Computed properties of Rb2PoBr6 (Fm-3m)

The starting structure is a guess, made by putting other elements into another crystal's structure, with its cell estimated from like compounds, by learned potentials and a fit to DFT's volumes.

The geometry is from HSE06 (VASP, 450 eV cutoff) under symmetry constraints. Single-point runs followed with TASK (VASP). Values from r2SCAN (VASP) and PBEsol (VASP) follow a separate relaxation.

Computing times, on virtual CPUs of a shared Intel Xeon server
Method | k-points | One run
HSE06 (VASP) | 2×2×2 | 8.2 min on 1 CPU
PBEsol (VASP) | 4×4×4 | 1.7 min on 1 CPU
r2SCAN (VASP) | 4×4×4 | 3.1 min on 1 CPU
TASK (VASP) | 4×4×4 | 3.4 min on 1 CPU
One run is the wall time to compute the 9-atom cell from scratch, at fixed geometry with those k-points, plus any analysis of its bands, orbitals and charges, which differs between methods. Semilocal runs correct the energies, forces and stresses of HSE06 (VASP) for a coarse k-mesh, and a single run's time leaves them out.

The formation energy's elemental references include the Br2 molecule. Spin-orbit coupling splits the 6p bands of Po by 2 eV or more, so the gaps, masses and densities of states of a method without it are rough. TASK is a meta-GGA for band gaps, whose exchange depends strongly on the kinetic energy density, with LDA correlation. The HSE06 k-mesh is coarse, which can put its gap about 0.05 eV off.

Cubic, Fm-3m (No. 225), with a = 11.104 Å
Br 24e (0, 0, 0.2481)
Rb 8c (1/4, 1/4, 1/4)
Po 4a (0, 0, 0)

Po has 6 Br at 2.75 Å.

Property | Method and value
Band gap (eV) | HSE06 gives 3.37, r2SCAN gives 2.80, TASK gives 3.61, PBEsol gives 2.38
Formation energy (eV/atom) | HSE06 gives −1.247, r2SCAN gives −1.390, PBEsol gives −1.254
Volume per atom (Å³) | HSE06 gives 38.03, r2SCAN gives 36.65, PBEsol gives 35.21
Bulk modulus (GPa) | PBEsol gives 13
Harmonic-mean electron mass (m_e) | r2SCAN gives 0.430, TASK gives 0.616, PBEsol gives 0.373
Harmonic-mean hole mass (m_e) | r2SCAN gives 1.83, TASK gives 2.29

In HSE06 the gap is indirect; the conduction edge is mainly Po p and Br p. The machine-learned potential PET-MAD-S 1.6 has no result, as it shrinks the cell's volume by over 3%, and such a cell with this element isn't given.

At 0 K, PBEsol finds a vibration that is very soft or unstable.